Relaxed structures from a DFT study of Sn on Si's site at the Frank partial of interstitial type in Si (Fd-3m)

They can include metastable forms and reference structures, such as a clean host or a free molecule. Learned potentials proposed many of the starting structures, and made any amorphous part.

The defect in the dipole's cell (Si623Sn), relaxed in r2SCAN:
624
Lattice="20.0514 -20.3168 -0.0005 20.2121 20.3168 -0.0013 0 0 15.3992" pbc="T T T"
Si 25.357 -12.394 0.021
Si 18.652 -9.748 0.019
Si 14.116 -9.16 0.004
Si 20.899 -9.004 0.04
Si 14.132 -6.769 0.043
Si 25.563 6.786 0.039
Si 18.797 9.02 0.039
Si 25.579 9.179 0.001
Si 21.045 9.77 0.017
Si 14.335 12.397 0.021
Si 25.37 -10.051 0.059
Si 27.654 -9.524 0.103
Si 27.647 -7.144 0.119
Si 20.921 -6.655 0.079
Si 29.91 -6.566 0.132
Si 23.199 -5.969 0.1
Si 16.366 -5.896 0.067
Si 23.241 -3.594 0.139
Si 16.38 -3.516 0.118
Si 11.798 -2.811 0.12
Si 18.658 -2.737 0.128
Si 21.035 2.75 0.127
Si 27.896 2.822 0.115
Si 23.314 3.53 0.115
Si 16.451 3.604 0.139
Si 23.329 5.911 0.065
Si 16.494 5.98 0.099
Si 9.777 6.561 0.132
Si 18.773 6.669 0.078
Si 12.041 7.143 0.119
Si 12.037 9.524 0.103
Si 14.321 10.054 0.059
Si 29.925 -4.173 0.179
Si 25.526 -2.887 0.166
Si 18.708 -0.365 0.191
Si 20.983 0.378 0.191
Si 14.165 2.895 0.167
Si 9.758 4.165 0.177
Si 25.513 -0.463 0.277
Si 14.174 0.474 0.279
Si 11.914 -0.294 0.424
Si 27.772 0.303 0.426
Si 8.301 -1.339 1.472
Si 31.384 1.354 1.466
Si 6.013 -1.136 1.597
Si 33.669 1.145 1.645
Si 35.844 -1.948 1.743
Si 33.735 -1.118 1.651
Si 5.957 1.126 1.655
Si 3.847 1.956 1.739
Si 37.848 1.983 1.75
Si 22.089 18.348 1.733
Si 19.775 -19.148 1.763
Si 17.567 -15.991 1.839
Si 6.384 -4.768 1.84
Si 8.502 -3.634 1.839
Si 31.188 3.653 1.831
Si 22.13 16.006 1.836
Si 19.943 19.158 1.751
Si 24.119 -16.061 1.87
Si 19.76 -15.199 1.857
Si 26.442 -13.252 1.945
Si 13.075 -13.189 1.874
Si 19.757 -12.867 1.899
Si 15.264 -12.223 1.89
Si 21.991 -12.142 1.921
Si 15.272 -9.867 1.927
Si 10.807 -9.571 1.89
Si 17.501 -9.014 1.947
Si 10.853 -7.193 1.887
Si 33.328 -4.742 1.903
Si 35.622 -4.249 1.869
Si 6.363 4.74 1.898
Si 33.298 4.806 1.852
Si 28.839 7.215 1.885
Si 22.194 9.031 1.945
Si 28.885 9.594 1.89
Si 24.422 9.888 1.923
Si 17.705 12.151 1.921
Si 24.429 12.245 1.886
Si 19.938 12.883 1.897
Si 26.612 13.224 1.865
Si 13.25 13.251 1.948
Si 19.935 15.215 1.854
Si 28.738 -10.441 2.031
Si 22.01 -9.806 1.962
Si 24.285 -9.182 1.986
Si 30.997 -7.496 2.042
Si 24.305 -6.818 2.021
Si 17.516 -6.653 1.989
Si 26.584 -6.202 2.047
Si 12.975 -6.029 1.971
Si 19.779 -5.88 2.007
Si 12.965 -3.593 2.035
Si 19.81 -3.516 2.049
Si 15.225 -2.734 2.05
Si 24.468 2.748 2.047
Si 19.882 3.529 2.048
Si 26.729 3.606 2.03
Si 19.915 5.893 2.006
Si 26.719 6.045 1.967
Si 13.107 6.208 2.047
Si 22.178 6.669 1.986
Si 15.388 6.826 2.021
Si 8.694 7.497 2.042
Si 15.409 9.189 1.986
Si 17.685 9.816 1.962
Si 10.953 10.443 2.032
Si 26.619 -3.794 2.082
Si 28.897 -3.153 2.135
Si 22.098 -2.787 2.067
Si 22.121 -0.411 2.124
Si 17.569 0.423 2.123
Si 17.594 2.799 2.067
Si 10.793 3.157 2.136
Si 13.071 3.801 2.083
Si 15.303 -0.339 2.176
Si 24.386 0.351 2.175
Si 28.81 -0.713 2.422
Si 10.879 0.719 2.423
Si 8.83 -0.07 3.334
Si 30.86 0.08 3.33
Si 5.038 -1.927 3.545
Si 32.533 -1.588 3.571
Si 2.884 -1.159 3.648
Si 36.814 1.172 3.649
Si 7.16 1.596 3.574
Si 34.657 1.943 3.566
Si 20.779 -18.341 3.689
Si 36.844 -1.142 3.665
Si 2.861 1.154 3.669
Si 18.93 18.355 3.681
Si 20.837 -15.998 3.777
Si 23.052 -15.26 3.798
Si 16.467 -15.226 3.768
Si 16.431 -12.903 3.81
Si 23.08 -12.947 3.842
Si 18.644 -12.096 3.827
Si 11.951 -10.222 3.82
Si 9.704 -6.538 3.801
Si 5.182 -4.216 3.756
Si 9.726 -4.148 3.787
Si 32.244 -3.874 3.82
Si 7.447 3.881 3.819
Si 29.966 4.167 3.783
Si 34.509 4.235 3.756
Si 29.987 6.56 3.8
Si 32.117 7.733 3.8
Si 27.738 10.251 3.815
Si 21.05 12.111 3.826
Si 27.782 12.615 3.794
Si 23.262 12.919 3.807
Si 16.614 12.958 3.842
Si 23.226 15.241 3.766
Si 16.642 15.272 3.798
Si 18.858 16.012 3.775
Si 25.359 -12.391 3.871
Si 25.372 -10.048 3.909
Si 18.648 -9.756 3.869
Si 14.114 -9.159 3.855
Si 20.896 -9.008 3.889
Si 14.131 -6.768 3.893
Si 20.92 -6.657 3.929
Si 23.198 -5.97 3.949
Si 16.366 -5.896 3.917
Si 23.328 5.912 3.915
Si 16.495 5.979 3.949
Si 18.774 6.668 3.928
Si 25.562 6.786 3.889
Si 18.798 9.019 3.889
Si 25.579 9.179 3.851
Si 21.046 9.77 3.867
Si 14.322 10.054 3.91
Si 14.335 12.396 3.873
Si 27.656 -9.52 3.952
Si 27.651 -7.138 3.968
Si 29.915 -6.557 3.981
Si 29.932 -4.16 4.025
Si 23.24 -3.594 3.989
Si 16.379 -3.516 3.968
Si 25.526 -2.886 4.015
Si 11.797 -2.81 3.969
Si 18.657 -2.737 3.978
Si 18.707 -0.365 4.041
Si 20.981 0.378 4.04
Si 21.035 2.75 3.976
Si 27.895 2.825 3.966
Si 14.165 2.895 4.017
Si 23.313 3.531 3.965
Si 16.451 3.604 3.989
Si 9.759 4.165 4.026
Si 9.777 6.562 3.982
Si 12.041 7.143 3.969
Si 12.037 9.524 3.953
Si 25.516 -0.464 4.126
Si 14.174 0.474 4.129
Si 11.914 -0.294 4.274
Si 27.776 0.304 4.271
Si 8.303 -1.339 5.323
Si 31.389 1.354 5.318
Si 6.016 -1.136 5.448
Si 33.675 1.145 5.447
Si 33.732 -1.116 5.503
Si 5.966 1.125 5.507
Si 19.755 -19.147 5.602
Si 35.843 -1.944 5.589
Si 3.86 1.957 5.59
Si 37.82 1.98 5.585
Si 22.09 18.349 5.583
Si 19.943 19.159 5.601
Si 24.123 -16.059 5.72
Si 17.563 -15.995 5.687
Si 19.758 -15.202 5.705
Si 13.078 -13.201 5.716
Si 19.755 -12.87 5.748
Si 15.263 -12.228 5.738
Si 10.803 -9.565 5.741
Si 10.851 -7.188 5.737
Si 6.385 -4.767 5.69
Si 33.327 -4.731 5.748
Si 35.623 -4.245 5.719
Si 8.503 -3.635 5.69
Si 31.189 3.651 5.685
Si 6.366 4.741 5.748
Si 33.305 4.789 5.689
Si 28.837 7.214 5.734
Si 28.884 9.594 5.739
Si 24.43 12.245 5.736
Si 19.938 12.883 5.747
Si 26.612 13.224 5.715
Si 19.935 15.215 5.704
Si 22.13 16.007 5.685
Si 26.444 -13.251 5.795
Si 21.989 -12.143 5.77
Si 15.271 -9.87 5.775
Si 22.009 -9.808 5.811
Si 24.284 -9.182 5.835
Si 17.499 -9.016 5.797
Si 17.516 -6.654 5.838
Si 12.974 -6.027 5.82
Si 26.717 6.046 5.818
Si 22.178 6.668 5.836
Si 22.194 9.031 5.795
Si 15.41 9.188 5.835
Si 17.684 9.818 5.811
Si 24.422 9.888 5.773
Si 17.704 12.154 5.769
Si 13.25 13.259 5.795
Si 28.74 -10.439 5.881
Si 30.998 -7.492 5.89
Si 24.305 -6.819 5.871
Si 26.585 -6.202 5.896
Si 19.778 -5.881 5.857
Si 26.62 -3.794 5.93
Si 12.965 -3.592 5.885
Si 19.809 -3.517 5.898
Si 22.097 -2.788 5.916
Si 15.225 -2.734 5.899
Si 24.466 2.748 5.897
Si 17.594 2.799 5.917
Si 19.883 3.529 5.898
Si 26.727 3.607 5.882
Si 13.071 3.801 5.933
Si 19.916 5.892 5.856
Si 13.108 6.208 5.897
Si 15.388 6.826 5.871
Si 8.695 7.498 5.891
Si 10.954 10.445 5.881
Si 28.898 -3.15 5.984
Si 22.12 -0.411 5.972
Si 15.302 -0.339 6.027
Si 17.568 0.423 5.974
Si 24.385 0.351 6.022
Si 10.793 3.157 5.986
Si 28.81 -0.71 6.269
Si 10.879 0.72 6.273
Si 8.831 -0.071 7.186
Si 30.858 0.083 7.179
Si 5.038 -1.927 7.395
Si 32.53 -1.585 7.423
Si 7.161 1.595 7.429
Si 34.657 1.946 7.368
Si 20.776 -18.341 7.524
Si 2.884 -1.159 7.498
Si 36.842 -1.141 7.514
Si 2.859 1.154 7.511
Si 36.812 1.173 7.499
Si 18.928 18.355 7.53
Si 20.837 -15.999 7.624
Si 23.052 -15.261 7.647
Si 16.466 -15.226 7.617
Si 5.181 -4.216 7.606
Si 9.726 -4.148 7.638
Si 29.964 4.168 7.633
Si 34.508 4.234 7.603
Si 29.986 6.561 7.649
Si 32.117 7.732 7.639
Si 27.782 12.615 7.644
Si 23.226 15.241 7.615
Si 16.641 15.273 7.648
Si 18.858 16.012 7.624
Si 16.43 -12.904 7.658
Si 23.08 -12.947 7.691
Si 25.359 -12.392 7.72
Si 18.643 -12.097 7.676
Si 11.951 -10.223 7.664
Si 18.647 -9.756 7.718
Si 14.113 -9.16 7.702
Si 20.896 -9.009 7.739
Si 14.131 -6.768 7.741
Si 9.704 -6.538 7.653
Si 32.243 -3.872 7.669
Si 7.447 3.882 7.67
Si 25.562 6.786 7.74
Si 18.798 9.019 7.738
Si 25.579 9.179 7.701
Si 21.046 9.77 7.717
Si 27.737 10.251 7.664
Si 21.05 12.111 7.675
Si 14.335 12.396 7.719
Si 23.262 12.919 7.657
Si 16.613 12.958 7.691
Si 25.372 -10.049 7.758
Si 27.656 -9.52 7.802
Si 27.651 -7.139 7.818
Si 20.919 -6.658 7.778
Si 29.915 -6.558 7.83
Si 23.198 -5.971 7.799
Si 16.366 -5.896 7.766
Si 23.239 -3.596 7.838
Si 16.379 -3.516 7.817
Si 11.797 -2.81 7.82
Si 18.657 -2.737 7.827
Si 21.035 2.75 7.827
Si 27.893 2.824 7.817
Si 23.313 3.53 7.816
Si 16.451 3.604 7.839
Si 23.328 5.911 7.765
Si 16.495 5.979 7.799
Si 9.777 6.562 7.831
Si 18.774 6.668 7.778
Si 12.041 7.143 7.819
Si 12.037 9.525 7.802
Si 14.322 10.054 7.757
Si 29.931 -4.161 7.874
Si 25.524 -2.889 7.864
Si 18.708 -0.365 7.891
Si 20.982 0.377 7.89
Si 14.165 2.895 7.867
Si 9.759 4.165 7.877
Si 25.51 -0.466 7.973
Si 14.174 0.474 7.979
Si 11.914 -0.294 8.124
Si 27.767 0.302 8.115
Si 8.301 -1.339 9.174
Si 33.666 1.149 9.245
Si 31.376 1.358 9.168
Si 6.014 -1.136 9.299
Si 19.771 -19.147 9.442
Si 35.838 -1.946 9.437
Si 33.729 -1.112 9.356
Si 5.957 1.125 9.357
Si 3.848 1.956 9.441
Si 37.842 1.981 9.425
Si 22.089 18.348 9.432
Si 19.942 19.158 9.449
Si 17.566 -15.993 9.534
Si 6.385 -4.768 9.541
Si 8.502 -3.634 9.54
Si 31.186 3.657 9.538
Si 33.298 4.804 9.528
Si 22.13 16.007 9.535
Si 24.12 -16.061 9.57
Si 19.759 -15.2 9.553
Si 26.442 -13.252 9.644
Si 13.075 -13.19 9.559
Si 19.755 -12.869 9.597
Si 15.264 -12.224 9.585
Si 21.989 -12.143 9.619
Si 15.271 -9.868 9.623
Si 10.807 -9.571 9.591
Si 17.5 -9.014 9.646
Si 10.853 -7.193 9.587
Si 33.326 -4.74 9.592
Si 35.62 -4.247 9.57
Si 6.364 4.74 9.598
Si 28.837 7.217 9.583
Si 22.194 9.03 9.645
Si 28.884 9.595 9.588
Si 24.422 9.888 9.624
Si 17.705 12.151 9.617
Si 24.429 12.245 9.586
Si 19.938 12.884 9.596
Si 26.612 13.223 9.565
Si 13.25 13.252 9.642
Si 19.935 15.215 9.553
Si 28.738 -10.441 9.73
Si 22.009 -9.808 9.66
Si 24.283 -9.184 9.685
Si 30.997 -7.495 9.74
Si 24.302 -6.821 9.72
Si 17.516 -6.653 9.687
Si 26.581 -6.207 9.746
Si 12.975 -6.029 9.67
Si 19.778 -5.88 9.706
Si 12.965 -3.593 9.735
Si 19.81 -3.517 9.748
Si 15.225 -2.734 9.749
Si 24.467 2.746 9.747
Si 19.883 3.529 9.748
Si 26.728 3.605 9.734
Si 19.916 5.893 9.706
Si 26.719 6.045 9.669
Si 13.107 6.208 9.747
Si 22.178 6.668 9.686
Si 15.388 6.826 9.721
Si 8.694 7.497 9.741
Si 15.409 9.189 9.685
Si 17.684 9.816 9.659
Si 10.953 10.443 9.73
Si 26.614 -3.801 9.78
Si 28.89 -3.16 9.831
Si 22.097 -2.788 9.766
Si 22.121 -0.411 9.822
Si 17.569 0.423 9.823
Si 17.595 2.799 9.767
Si 10.792 3.157 9.836
Si 13.07 3.801 9.782
Si 15.303 -0.339 9.876
Si 24.387 0.349 9.873
Si 28.789 -0.725 10.105
Si 10.878 0.72 10.124
Si 8.828 -0.069 11.036
Si 30.83 0.064 11.012
Si 34.726 2.028 11.079
Si 5.035 -1.927 11.245
Si 32.504 -1.608 11.256
Si 2.88 -1.158 11.348
Si 36.829 1.176 11.332
Si 7.157 1.596 11.276
Si 20.762 -18.341 11.381
Si 36.834 -1.14 11.361
Si 2.848 1.155 11.365
Si 34.52 4.283 11.436
Si 18.923 18.358 11.378
Si 20.831 -15.999 11.475
Si 23.048 -15.262 11.497
Si 16.48 -15.202 11.462
Si 16.439 -12.886 11.507
Si 23.078 -12.949 11.541
Si 18.65 -12.087 11.525
Si 11.956 -10.226 11.517
Si 9.705 -6.539 11.502
Si 5.18 -4.216 11.456
Si 9.726 -4.149 11.488
Si 32.232 -3.892 11.509
Si 7.446 3.881 11.52
Si 29.959 4.181 11.48
Si 29.991 6.57 11.496
Si 32.125 7.728 11.494
Si 27.739 10.25 11.515
Si 21.049 12.111 11.525
Si 27.783 12.614 11.494
Si 23.262 12.92 11.507
Si 16.614 12.953 11.538
Si 23.224 15.241 11.466
Si 16.644 15.266 11.494
Si 18.857 16.013 11.473
Si 25.357 -12.394 11.57
Si 25.37 -10.051 11.608
Si 18.651 -9.749 11.567
Si 14.116 -9.16 11.553
Si 20.898 -9.005 11.588
Si 14.132 -6.769 11.592
Si 20.92 -6.656 11.628
Si 23.198 -5.972 11.649
Si 16.366 -5.896 11.616
Si 23.328 5.911 11.615
Si 16.494 5.98 11.649
Si 18.773 6.669 11.628
Si 25.563 6.786 11.59
Si 18.797 9.019 11.588
Si 25.579 9.179 11.551
Si 21.045 9.77 11.567
Si 14.321 10.054 11.608
Si 14.334 12.397 11.57
Si 27.654 -9.524 11.652
Si 27.647 -7.144 11.668
Si 29.91 -6.565 11.68
Si 29.922 -4.171 11.723
Si 23.239 -3.596 11.688
Si 16.38 -3.516 11.667
Si 25.524 -2.891 11.714
Si 11.797 -2.811 11.67
Si 18.658 -2.737 11.677
Si 18.708 -0.365 11.741
Si 20.983 0.377 11.74
Si 21.035 2.75 11.676
Si 27.897 2.817 11.668
Si 14.165 2.895 11.717
Si 23.314 3.53 11.665
Si 16.451 3.604 11.689
Si 9.758 4.165 11.726
Si 9.777 6.561 11.681
Si 12.04 7.143 11.669
Si 12.036 9.524 11.652
Si 25.513 -0.47 11.824
Si 14.174 0.474 11.829
Si 11.914 -0.294 11.974
Si 27.772 0.293 11.97
Si 8.301 -1.339 13.022
Si 31.141 1.35 13.005
Si 6.013 -1.136 13.147
Sn 33.655 1.211 13.148
Si 33.705 -1.251 13.198
Si 5.957 1.125 13.206
Si 19.742 -19.142 13.299
Si 35.849 -1.963 13.287
Si 3.848 1.956 13.289
Si 37.806 1.992 13.283
Si 22.084 18.351 13.282
Si 19.936 19.161 13.299
Si 24.119 -16.061 13.419
Si 17.557 -15.983 13.386
Si 19.755 -15.199 13.405
Si 13.084 -13.208 13.415
Si 19.755 -12.867 13.447
Si 15.266 -12.225 13.437
Si 10.807 -9.571 13.44
Si 10.854 -7.193 13.437
Si 6.384 -4.768 13.39
Si 33.326 -4.735 13.447
Si 35.631 -4.263 13.42
Si 8.502 -3.635 13.389
Si 31.17 3.651 13.381
Si 6.363 4.739 13.448
Si 33.309 4.778 13.389
Si 28.841 7.214 13.434
Si 28.885 9.593 13.439
Si 24.43 12.245 13.436
Si 19.937 12.884 13.446
Si 26.612 13.223 13.415
Si 19.934 15.216 13.403
Si 22.128 16.009 13.384
Si 26.442 -13.252 13.494
Si 21.989 -12.143 13.469
Si 15.272 -9.868 13.475
Si 22.009 -9.808 13.511
Si 24.283 -9.184 13.535
Si 17.502 -9.013 13.496
Si 17.517 -6.652 13.538
Si 12.975 -6.029 13.52
Si 26.722 6.044 13.517
Si 22.178 6.668 13.536
Si 22.194 9.03 13.495
Si 15.409 9.189 13.535
Si 17.684 9.818 13.51
Si 24.422 9.888 13.473
Si 17.704 12.153 13.468
Si 13.25 13.256 13.494
Si 28.738 -10.442 13.58
Si 30.997 -7.495 13.59
Si 24.302 -6.822 13.571
Si 26.58 -6.208 13.596
Si 19.779 -5.879 13.557
Si 26.613 -3.803 13.63
Si 12.965 -3.593 13.584
Si 19.81 -3.516 13.598
Si 22.098 -2.788 13.616
Si 15.226 -2.734 13.599
Si 24.468 2.746 13.597
Si 17.595 2.799 13.616
Si 19.883 3.529 13.597
Si 26.729 3.604 13.581
Si 13.07 3.801 13.632
Si 19.915 5.893 13.556
Si 13.107 6.208 13.597
Si 15.387 6.827 13.571
Si 8.694 7.496 13.591
Si 10.953 10.443 13.581
Si 28.891 -3.17 13.686
Si 22.122 -0.411 13.672
Si 15.303 -0.339 13.726
Si 24.388 0.35 13.722
Si 17.569 0.423 13.673
Si 10.792 3.157 13.686
Si 28.794 -0.736 13.98
Si 10.878 0.719 13.973
Si 8.828 -0.069 14.884
Si 30.841 0.054 14.892
Si 5.035 -1.926 15.094
Si 32.519 -1.613 15.134
Si 7.157 1.596 15.125
Si 20.761 -18.341 15.229
Si 2.88 -1.158 15.197
Si 36.834 -1.142 15.214
Si 2.847 1.155 15.212
Si 36.849 1.174 15.22
Si 18.924 18.357 15.229
Si 20.832 -15.998 15.325
Si 23.049 -15.262 15.347
Si 16.48 -15.201 15.323
Si 5.18 -4.216 15.305
Si 9.726 -4.149 15.337
Si 34.733 2.015 15.251
Si 29.961 4.177 15.333
Si 34.517 4.292 15.326
Si 32.125 7.726 15.343
Si 27.783 12.614 15.344
Si 23.224 15.241 15.315
Si 18.858 16.013 15.325
Si 16.44 -12.884 15.36
Si 23.078 -12.949 15.391
Si 18.651 -12.086 15.377
Si 11.955 -10.227 15.365
Si 9.705 -6.539 15.352
Si 32.236 -3.896 15.38
Si 7.446 3.881 15.369
Si 29.992 6.566 15.35
Si 27.739 10.25 15.364
Si 21.049 12.111 15.375
Si 23.262 12.92 15.356
Si 16.615 12.952 15.394
Si 16.645 15.264 15.351
